Relaxed structures from a DFT study of Sn on Si's site at the extrinsic stacking fault on (111) in Si (Fd-3m)

They can include metastable forms, forms that only their symmetry keeps from distorting, and reference structures, such as a clean host or a free molecule. Many lattices were held, and may come from another functional. Learned potentials proposed many of the starting structures, and made any amorphous part.

A periodic cell with the fault and a point defect at one site (239 Si and 1 Sn atoms), relaxed in r2SCAN:
240
Lattice="11.54 -6.6626 0 0 13.3252 0 0 0 31.4439" pbc="T T T"
Si 5.77 -3.332 2.338
Si 9.617 -3.332 2.337
Si -0.001 0 2.338
Si 3.845 0 2.338
Si 7.693 0 2.337
Si 1.922 3.33 2.337
Si 5.769 3.331 2.338
Si 9.617 3.332 2.337
Si -0.001 6.663 2.338
Si 3.846 6.663 2.337
Si 7.694 6.663 2.337
Si 1.922 9.995 2.337
Si 7.694 -4.442 3.122
Si 1.922 -1.11 3.123
Si 5.769 -1.11 3.119
Si 9.616 -1.111 3.119
Si 0 2.221 3.123
Si 3.845 2.221 3.122
Si 7.694 2.222 3.119
Si 1.923 5.552 3.119
Si 5.77 5.553 3.119
Si 9.617 5.553 3.123
Si 0 8.884 3.122
Si 3.846 8.884 3.119
Si 7.694 -4.442 5.476
Si 1.922 -1.11 5.477
Si 5.768 -1.11 5.472
Si 9.616 -1.112 5.472
Si -0.001 2.22 5.477
Si 3.845 2.22 5.476
Si 7.694 2.221 5.472
Si 1.923 5.55 5.472
Si 5.771 5.553 5.472
Si 9.616 5.552 5.477
Si -0.001 8.884 5.476
Si 3.844 8.884 5.472
Si 9.617 -5.553 6.263
Si 3.847 -2.221 6.258
Si 7.691 -2.22 6.254
Si 1.922 1.11 6.263
Si 5.772 1.112 6.254
Si 9.616 1.108 6.254
Si -0.001 4.442 6.258
Si 3.848 4.443 6.254
Si 7.692 4.442 6.258
Si 1.923 7.77 6.254
Si 5.767 7.774 6.254
Si -0.001 11.106 6.263
Si 9.617 -5.553 8.618
Si 3.847 -2.222 8.612
Si 7.688 -2.219 8.607
Si 1.922 1.109 8.618
Si 5.774 1.113 8.607
Si 9.617 1.105 8.607
Si 0 4.442 8.612
Si 3.851 4.444 8.607
Si 7.692 4.441 8.612
Si 1.923 7.768 8.607
Si 5.765 7.776 8.606
Si 0 11.105 8.618
Si 5.77 -3.331 9.397
Si 9.611 -3.327 9.388
Si 0 0 9.414
Si 3.853 0.002 9.388
Si 7.693 0 9.395
Si 1.929 3.336 9.388
Si 5.77 3.331 9.398
Si 9.615 3.324 9.388
Si 0 6.662 9.398
Si 3.846 6.662 9.395
Si 7.686 6.665 9.388
Si 1.924 9.986 9.388
Si 9.608 -3.322 11.736
Si 3.859 0.001 11.737
Si 7.693 0 11.749
Si 1.931 3.34 11.736
Si 9.612 3.319 11.737
Si 3.846 6.662 11.749
Si 7.68 6.664 11.736
Si 1.928 9.982 11.736
Si 5.771 -3.333 11.752
Si 0 -0.001 11.774
Si 5.768 3.329 11.752
Si 0 6.664 11.752
Si 7.696 -4.444 12.537
Si 1.946 -1.124 12.507
Si 5.775 -1.112 12.542
Si 9.616 -1.106 12.542
Si 0 2.247 12.507
Si 3.844 2.219 12.537
Si 7.69 2.217 12.542
Si 9.593 5.539 12.507
Si 1.924 5.556 12.542
Si 5.765 5.55 12.542
Si 0 8.886 12.537
Si 3.85 8.88 12.542
Si 7.697 -4.444 14.912
Si 2.067 -1.193 14.859
Si 5.798 -1.117 14.918
Si 9.609 -1.085 14.918
Si 3.843 2.218 14.913
Si 7.675 2.2 14.918
Si 0 2.386 14.859
Si 5.743 5.545 14.918
Si 9.474 5.47 14.859
Si 1.932 5.578 14.918
Si 0 8.887 14.913
Si 3.866 8.863 14.918
Si 5.776 -3.335 15.706
Si 9.598 -3.293 15.706
Sn 0 0 15.708
Si 3.89 -0.004 15.706
Si 7.694 0 15.712
Si 5.764 3.327 15.706
Si 9.593 3.295 15.706
Si 1.942 3.37 15.706
Si 0.001 6.668 15.706
Si 3.847 6.662 15.711
Si 7.65 6.659 15.706
Si 1.948 9.958 15.706
Si 5.775 -3.333 18.06
Si 9.621 -3.33 18.062
Si 3.848 -0.003 18.062
Si 7.695 0 18.063
Si 1.921 3.333 18.062
Si 5.768 3.329 18.06
Si 9.615 3.334 18.062
Si 0.001 6.667 18.06
Si 3.848 6.662 18.063
Si 7.695 6.659 18.062
Si 1.928 9.996 18.062
Si 0 0 18.234
Si 1.925 7.775 18.85
Si 5.772 7.771 18.85
Si 9.596 -5.54 18.889
Si 3.851 -2.223 18.851
Si 7.696 -2.221 18.85
Si 1.945 1.122 18.889
Si 5.77 1.109 18.85
Si 9.617 1.112 18.85
Si 0.001 4.446 18.851
Si 3.846 4.441 18.85
Si 7.691 4.44 18.851
Si 0.001 11.08 18.889
Si 3.847 -2.22 21.227
Si 7.693 -2.22 21.225
Si 5.773 1.111 21.225
Si 9.618 1.109 21.225
Si 0.001 4.441 21.227
Si 3.849 4.442 21.225
Si 7.696 4.442 21.227
Si 1.925 7.772 21.225
Si 5.77 7.774 21.225
Si 9.603 -5.544 21.254
Si 1.939 1.119 21.254
Si 0.001 11.088 21.254
Si 5.771 -3.33 22.014
Si 9.616 -3.322 22.026
Si 0.001 0 22.013
Si 3.857 -0.002 22.026
Si 7.695 0 22.014
Si 1.927 3.34 22.026
Si 5.772 3.332 22.014
Si 9.612 3.325 22.026
Si 0.002 6.662 22.014
Si 3.848 6.663 22.013
Si 7.686 6.661 22.026
Si 1.931 9.988 22.026
Si 5.772 -3.331 24.368
Si 9.618 -3.326 24.375
Si 0.001 0 24.367
Si 3.852 -0.002 24.375
Si 7.695 0 24.368
Si 1.925 3.336 24.375
Si 5.771 3.331 24.368
Si 9.614 3.329 24.375
Si 0.001 6.663 24.368
Si 3.848 6.663 24.367
Si 7.69 6.66 24.375
Si 1.929 9.992 24.375
Si 7.694 -4.441 25.152
Si 1.925 -1.11 25.152
Si 5.775 -1.112 25.155
Si 9.618 -1.106 25.155
Si 0.001 2.221 25.152
Si 3.848 2.221 25.152
Si 7.692 2.219 25.155
Si 1.925 5.556 25.155
Si 5.768 5.551 25.155
Si 9.618 5.552 25.152
Si 0.001 8.884 25.152
Si 3.851 8.882 25.155
Si 7.694 -4.441 27.506
Si 1.924 -1.11 27.506
Si 5.772 -1.111 27.509
Si 9.617 -1.108 27.508
Si 0.001 2.221 27.506
Si 3.847 2.221 27.506
Si 7.692 2.22 27.509
Si 1.924 5.555 27.508
Si 5.769 5.551 27.508
Si 9.617 5.552 27.506
Si 0.001 8.884 27.506
Si 3.849 8.883 27.508
Si 9.618 -5.552 28.289
Si 3.848 -2.221 28.29
Si 7.696 -2.221 28.291
Si 1.924 1.111 28.289
Si 5.77 1.11 28.291
Si 9.617 1.112 28.291
Si 0.001 4.443 28.29
Si 3.846 4.442 28.291
Si 7.694 4.442 28.29
Si 1.924 7.775 28.291
Si 5.772 7.773 28.291
Si 0.001 11.105 28.289
Si 9.617 -5.552 30.643
Si 3.847 -2.221 30.644
Si 7.694 -2.221 30.645
Si 1.923 1.111 30.643
Si 5.769 1.11 30.645
Si 9.616 1.112 30.645
Si 0 4.442 30.644
Si 3.846 4.442 30.645
Si 7.693 4.442 30.644
Si 1.923 7.774 30.645
Si 5.771 7.773 30.645
Si 0 11.105 30.643
Si 5.77 -3.331 31.428
Si 9.617 -3.332 31.428
Si 0 0.001 31.428
Si 3.846 0 31.428
Si 7.693 0 31.427
Si 1.923 3.331 31.428
Si 5.77 3.332 31.428
Si 9.617 3.333 31.428
Si 0 6.664 31.428
Si 3.847 6.663 31.427
Si 7.694 6.663 31.428
Si 1.923 9.995 31.428

A periodic cell with the fault and a point defect at one site (239 Si and 1 Sn atoms), relaxed in r2SCAN:
240
Lattice="11.54 -6.6626 0 0 13.3252 0 0 0 31.4439" pbc="T T T"
Si 5.77 -3.332 2.337
Si 9.616 -3.331 2.336
Si 0.002 0.001 2.334
Si 3.847 0 2.337
Si 7.692 0.001 2.334
Si 1.924 3.331 2.337
Si 5.77 3.331 2.338
Si 9.617 3.331 2.337
Si 0 6.663 2.337
Si 3.847 6.66 2.334
Si 7.694 6.662 2.336
Si 1.924 9.993 2.336
Si 7.694 -4.442 3.121
Si 1.924 -1.111 3.119
Si 5.771 -1.111 3.12
Si 9.614 -1.109 3.116
Si 0 2.221 3.119
Si 3.847 2.221 3.122
Si 7.694 2.221 3.12
Si 1.924 5.552 3.12
Si 5.771 5.552 3.12
Si 9.62 5.554 3.116
Si 0.001 8.883 3.122
Si 3.847 8.88 3.116
Si 7.693 -4.442 5.476
Si 5.77 -1.112 5.473
Si 9.611 -1.108 5.469
Si -0.001 2.22 5.473
Si 3.847 2.22 5.477
Si 7.694 2.221 5.474
Si 1.923 5.552 5.473
Si 5.771 5.552 5.473
Si 9.622 5.555 5.469
Si 0 8.883 5.477
Si 3.847 8.876 5.469
Si 1.923 12.213 5.473
Si 11.533 -2.218 6.247
Si 7.701 4.445 6.247
Si 3.847 11.096 6.247
Si 9.618 -5.552 6.26
Si 7.693 -2.221 6.26
Si 1.922 1.109 6.258
Si 5.772 1.109 6.258
Si 9.616 1.11 6.26
Si 3.847 4.443 6.258
Si 1.923 7.771 6.26
Si 5.77 7.772 6.26
Si 0.001 11.104 6.26
Si 9.618 -5.552 8.616
Si 7.692 -2.221 8.616
Si 11.528 -2.215 8.596
Si 1.922 1.108 8.611
Si 5.771 1.108 8.612
Si 9.615 1.111 8.616
Si 3.846 4.443 8.612
Si 7.706 4.448 8.596
Si 1.923 7.77 8.616
Si 5.77 7.771 8.616
Si 0.001 11.104 8.616
Si 3.846 11.089 8.596
Si 9.615 -3.331 9.398
Si 0 -0.001 9.402
Si 3.847 -0.02 9.372
Si 7.693 -0.001 9.402
Si 11.538 -0.001 9.398
Si 1.907 3.34 9.372
Si 5.787 3.34 9.371
Si 9.618 3.332 9.398
Si 3.847 6.661 9.402
Si 7.695 6.662 9.398
Si 1.924 9.991 9.399
Si 5.769 9.991 9.398
Si 3.846 -0.025 11.716
Si 1.902 3.342 11.715
Si 5.79 3.342 11.715
Si 9.616 -3.332 11.753
Si 0 -0.001 11.757
Si 7.693 -0.001 11.758
Si 9.616 3.331 11.753
Si -0.001 6.661 11.753
Si 3.846 6.661 11.758
Si 7.693 6.661 11.753
Si 1.923 9.992 11.753
Si 5.769 9.993 11.753
Si 3.847 2.22 12.364
Si 7.693 -4.442 12.543
Si 5.768 -1.112 12.544
Si 9.616 -1.111 12.545
Si -0.001 2.222 12.544
Si 7.693 2.222 12.544
Si 1.921 5.55 12.544
Si 5.772 5.551 12.544
Si 9.616 5.552 12.545
Si -0.001 8.883 12.543
Si 3.846 8.882 12.545
Si 1.924 12.212 12.544
Si 7.693 -4.442 14.918
Si 11.495 -4.437 14.921
Si 5.787 -1.152 14.921
Si 9.61 -1.107 14.92
Sn 3.846 2.22 14.91
Si 7.738 2.226 14.921
Si 1.896 5.587 14.921
Si 5.797 5.587 14.921
Si 9.623 5.556 14.92
Si 0 8.883 14.918
Si 3.847 8.875 14.92
Si 1.906 12.172 14.921
Si 9.589 -3.323 15.711
Si 0.005 0.002 15.711
Si 7.688 0.003 15.711
Si 11.519 0.019 15.711
Si 9.644 3.339 15.711
Si 3.846 6.656 15.711
Si 7.714 6.681 15.711
Si 1.917 9.965 15.711
Si 5.776 9.965 15.711
Si 3.847 -0.164 15.763
Si 1.782 3.412 15.763
Si 5.911 3.412 15.763
Si 9.613 -3.329 18.065
Si 3.847 -0.028 18.094
Si 7.696 -0.001 18.064
Si 11.536 0.001 18.065
Si 1.899 3.345 18.094
Si 5.794 3.345 18.094
Si 9.62 3.334 18.065
Si 3.847 6.664 18.063
Si 7.697 6.664 18.065
Si 11.538 6.661 18.063
Si 1.924 9.989 18.065
Si 5.77 9.99 18.065
Si 1.921 1.109 18.847
Si 5.772 1.109 18.848
Si 3.846 4.444 18.847
Si 9.617 -5.549 18.853
Si 7.69 -2.222 18.853
Si 11.523 -2.211 18.878
Si 9.616 1.114 18.853
Si 7.71 4.451 18.878
Si 1.921 7.77 18.853
Si 5.773 7.77 18.853
Si 0.004 11.103 18.853
Si 3.847 11.084 18.879
Si 9.618 -5.55 21.227
Si 7.691 -2.22 21.227
Si 11.53 -2.215 21.244
Si 1.923 1.11 21.223
Si 5.77 1.111 21.223
Si 9.616 1.113 21.227
Si 3.847 4.442 21.223
Si 7.703 4.447 21.244
Si 1.923 7.771 21.227
Si 5.771 7.771 21.227
Si 0.003 11.105 21.227
Si 3.847 11.093 21.244
Si 9.611 -3.332 22.021
Si 0.001 0.001 22.014
Si 3.847 -0.002 22.012
Si 7.693 0.001 22.014
Si 11.538 0.005 22.022
Si 1.922 3.332 22.012
Si 5.772 3.333 22.013
Si 9.623 3.331 22.022
Si 3.847 6.662 22.014
Si 7.696 6.668 22.022
Si 1.921 9.989 22.022
Si 5.774 9.989 22.022
Si 5.772 -3.332 24.372
Si 9.614 -3.332 24.372
Si 0.001 0.001 24.367
Si 3.847 0.001 24.365
Si 7.693 0.001 24.367
Si 1.924 3.331 24.365
Si 5.77 3.331 24.366
Si 9.62 3.331 24.372
Si 0 6.666 24.372
Si 3.847 6.662 24.367
Si 7.694 6.666 24.372
Si 1.922 9.993 24.372
Si 0.001 2.222 25.15
Si 3.847 2.221 25.15
Si 7.694 -4.441 25.158
Si 1.924 -1.11 25.15
Si 5.77 -1.109 25.15
Si 9.617 -1.11 25.151
Si 7.694 2.222 25.15
Si 1.924 5.552 25.15
Si 5.771 5.552 25.15
Si 9.618 5.553 25.151
Si 0.001 8.884 25.158
Si 3.847 8.883 25.151
Si 7.694 -4.441 27.51
Si 1.924 -1.11 27.504
Si 5.77 -1.11 27.505
Si 9.617 -1.11 27.505
Si 0.001 2.221 27.504
Si 3.847 2.221 27.504
Si 7.694 2.221 27.505
Si 1.924 5.552 27.505
Si 5.77 5.552 27.505
Si 9.618 5.553 27.505
Si 0.001 8.884 27.51
Si 3.847 8.883 27.505
Si 9.618 -5.552 28.289
Si 3.847 -2.22 28.288
Si 7.694 -2.22 28.289
Si 1.925 1.111 28.288
Si 5.77 1.111 28.288
Si 9.617 1.111 28.289
Si 0.001 4.442 28.288
Si 3.848 4.441 28.288
Si 7.694 4.442 28.288
Si 1.925 7.773 28.289
Si 5.77 7.773 28.289
Si 0.001 11.105 28.289
Si 9.618 -5.552 30.643
Si 3.847 -2.221 30.643
Si 7.694 -2.22 30.643
Si 1.925 1.111 30.642
Si 5.77 1.111 30.642
Si 9.617 1.111 30.643
Si 0.001 4.442 30.643
Si 3.847 4.441 30.642
Si 7.694 4.442 30.643
Si 1.924 7.773 30.643
Si 5.77 7.773 30.643
Si 0.001 11.105 30.643
Si 5.771 -3.331 31.426
Si 9.617 -3.331 31.426
Si 0.002 0.001 31.425
Si 3.847 0 31.427
Si 7.693 0.001 31.425
Si 1.924 3.331 31.427
Si 5.771 3.331 31.427
Si 9.618 3.332 31.426
Si 0.001 6.663 31.427
Si 3.847 6.662 31.425
Si 7.695 6.663 31.426
Si 1.924 9.994 31.426

A periodic cell with the fault and a point defect at one site (239 Si and 1 Sn atoms), relaxed in r2SCAN:
240
Lattice="11.54 -6.6626 0 0 13.3252 0 0 0 31.4439" pbc="T T T"
Si 9.616 -3.333 2.336
Si 0.003 0 2.331
Si 3.846 -0.001 2.337
Si 7.69 0 2.33
Si 1.924 3.329 2.337
Si 5.769 3.329 2.337
Si 9.617 3.33 2.336
Si 0 6.661 2.336
Si 3.846 6.658 2.33
Si 7.693 6.661 2.336
Si 1.923 9.992 2.336
Si 5.77 9.992 2.336
Si 1.923 -1.111 3.119
Si 5.77 -1.111 3.119
Si 9.612 -1.109 3.113
Si 0 2.219 3.119
Si 3.847 2.219 3.123
Si 7.693 2.219 3.119
Si 1.924 5.55 3.119
Si 5.769 5.55 3.119
Si 9.621 5.553 3.113
Si 0 8.882 3.121
Si 3.847 8.877 3.113
Si 7.693 8.882 3.12
Si 1.924 -1.112 5.473
Si 5.768 -1.112 5.473
Si 9.607 -1.107 5.464
Si 0 2.221 5.473
Si 3.846 2.22 5.479
Si 7.692 2.221 5.473
Si 1.922 5.55 5.473
Si 5.77 5.55 5.473
Si 9.625 5.556 5.464
Si -0.001 8.882 5.475
Si 3.846 8.872 5.464
Si 7.693 8.882 5.475
Si 11.528 -2.216 6.241
Si 7.704 4.447 6.24
Si 3.846 11.09 6.241
Si 9.618 -5.552 6.258
Si 7.691 -2.221 6.258
Si 1.923 1.109 6.263
Si 5.77 1.109 6.263
Si 9.615 1.111 6.258
Si 3.846 4.441 6.263
Si 1.922 7.77 6.258
Si 5.77 7.77 6.258
Si 0.002 11.104 6.258
Si 9.617 -5.551 8.614
Si 7.69 -2.222 8.614
Si 11.522 -2.212 8.588
Si 1.92 1.108 8.619
Si 5.772 1.109 8.619
Si 9.615 1.112 8.614
Si 3.846 4.444 8.619
Si 7.71 4.451 8.588
Si 1.921 7.77 8.614
Si 5.771 7.771 8.614
Si 0.002 11.103 8.614
Si 3.846 11.084 8.588
Si 9.613 -3.33 9.398
Si 3.846 -0.029 9.367
Si 7.695 -0.002 9.401
Si 11.536 0.001 9.398
Si 1.898 3.345 9.367
Si 5.794 3.345 9.368
Si 9.619 3.333 9.398
Si 3.846 6.665 9.401
Si 7.696 6.664 9.398
Si 11.538 6.661 9.402
Si 1.923 9.989 9.398
Si 5.769 9.99 9.398
Si 3.846 -0.164 11.701
Si 1.781 3.413 11.701
Si 5.911 3.413 11.701
Si 9.589 -3.324 11.754
Si 0.004 0.002 11.756
Si 7.688 0.003 11.756
Si 11.518 0.019 11.754
Si 9.643 3.339 11.754
Si 3.846 6.656 11.756
Si 7.714 6.681 11.754
Si 1.916 9.966 11.754
Si 5.776 9.966 11.754
Si 7.693 -4.442 12.547
Si 11.495 -4.437 12.545
Si 5.787 -1.152 12.545
Si 9.61 -1.108 12.545
Si 7.737 2.226 12.545
Si 1.895 5.588 12.545
Si 5.797 5.588 12.545
Si 9.623 5.556 12.545
Si -0.001 8.883 12.547
Si 3.846 8.876 12.545
Si 1.906 12.173 12.545
Sn 3.846 2.22 12.552
Si 7.693 -4.442 14.923
Si 1.925 -1.112 14.922
Si 5.768 -1.112 14.922
Si 9.616 -1.111 14.92
Si -0.001 2.223 14.922
Si 7.693 2.223 14.922
Si 1.921 5.552 14.922
Si 5.772 5.552 14.922
Si 9.617 5.552 14.92
Si -0.001 8.883 14.923
Si 3.846 8.883 14.92
Si 3.847 2.221 15.098
Si 9.616 -3.331 15.712
Si 0 0 15.709
Si 3.846 -0.023 15.748
Si 7.693 0 15.708
Si 11.538 -0.001 15.712
Si 1.902 3.342 15.748
Si 5.79 3.343 15.749
Si 9.616 3.332 15.712
Si 3.846 6.662 15.709
Si 7.694 6.662 15.712
Si 1.923 9.993 15.712
Si 5.769 9.993 15.712
Si 9.616 -3.329 18.065
Si 0.001 0.001 18.063
Si 3.847 -0.019 18.09
Si 7.693 0.001 18.062
Si 11.538 0 18.065
Si 1.907 3.341 18.09
Si 5.787 3.341 18.09
Si 9.618 3.334 18.065
Si 3.847 6.662 18.062
Si 7.696 6.663 18.065
Si 1.925 9.992 18.065
Si 5.769 9.993 18.065
Si 9.618 -5.55 18.851
Si 7.692 -2.221 18.851
Si 11.528 -2.214 18.87
Si 1.922 1.11 18.855
Si 5.771 1.11 18.854
Si 9.616 1.112 18.85
Si 3.847 4.443 18.854
Si 7.706 4.449 18.87
Si 1.922 7.772 18.851
Si 5.771 7.772 18.85
Si 0.002 11.104 18.851
Si 3.847 11.091 18.87
Si 9.618 -5.551 21.225
Si 7.693 -2.22 21.225
Si 11.535 -2.217 21.238
Si 1.922 1.11 21.228
Si 5.771 1.11 21.228
Si 9.616 1.112 21.225
Si 3.847 4.444 21.228
Si 7.699 4.446 21.238
Si 1.923 7.773 21.225
Si 5.771 7.773 21.225
Si 0.001 11.105 21.225
Si 3.847 11.098 21.238
Si 5.773 -3.333 22.018
Si 9.614 -3.332 22.018
Si 0 0 22.015
Si 3.847 -0.001 22.014
Si 7.694 0 22.014
Si 1.923 3.332 22.014
Si 5.772 3.333 22.014
Si 9.621 3.331 22.017
Si -0.001 6.667 22.018
Si 3.847 6.664 22.014
Si 7.695 6.667 22.017
Si 1.921 9.992 22.018
Si 5.772 -3.332 24.369
Si 9.615 -3.332 24.369
Si -0.001 0 24.367
Si 3.847 0 24.366
Si 7.695 -0.001 24.367
Si 1.923 3.331 24.366
Si 5.77 3.331 24.366
Si 9.619 3.33 24.369
Si 0 6.664 24.369
Si 3.847 6.664 24.367
Si 7.694 6.664 24.369
Si 1.922 9.993 24.369
Si 1.924 -1.11 25.15
Si 5.771 -1.11 25.149
Si 0 2.221 25.15
Si 3.847 2.221 25.148
Si 7.694 2.221 25.149
Si 1.924 5.552 25.15
Si 5.77 5.552 25.149
Si 7.694 -4.442 25.154
Si 9.618 -1.111 25.15
Si 9.617 5.552 25.15
Si 0 8.884 25.154
Si 3.847 8.884 25.15
Si 7.694 -4.442 27.506
Si 1.923 -1.111 27.504
Si 5.77 -1.111 27.504
Si 9.617 -1.111 27.504
Si 0 2.22 27.504
Si 3.847 2.22 27.502
Si 7.694 2.22 27.503
Si 1.924 5.551 27.504
Si 5.77 5.552 27.503
Si 9.617 5.551 27.504
Si 0 8.883 27.507
Si 3.847 8.883 27.504
Si 9.617 -5.553 28.288
Si 3.847 -2.221 28.288
Si 7.694 -2.221 28.288
Si 1.924 1.11 28.286
Si 5.77 1.11 28.286
Si 9.617 1.11 28.288
Si 0.001 4.441 28.288
Si 3.847 4.44 28.286
Si 7.693 4.441 28.288
Si 1.924 7.772 28.288
Si 5.77 7.772 28.288
Si 0 11.104 28.288
Si 3.847 -2.222 30.642
Si 7.694 -2.222 30.641
Si 1.924 1.11 30.64
Si 5.769 1.11 30.64
Si 9.617 1.109 30.641
Si 0 4.44 30.642
Si 3.847 4.439 30.64
Si 7.693 4.44 30.642
Si 1.923 7.772 30.641
Si 5.77 7.772 30.641
Si 9.617 7.772 30.642
Si 0 11.103 30.642
Si 5.771 -3.332 31.426
Si 9.617 -3.333 31.426
Si 0.002 0 31.423
Si 3.847 -0.001 31.426
Si 7.692 0 31.422
Si 1.924 3.33 31.426
Si 5.77 3.33 31.426
Si 9.617 3.33 31.426
Si 0 6.662 31.426
Si 3.847 6.66 31.422
Si 7.693 6.661 31.426
Si 1.923 9.993 31.426
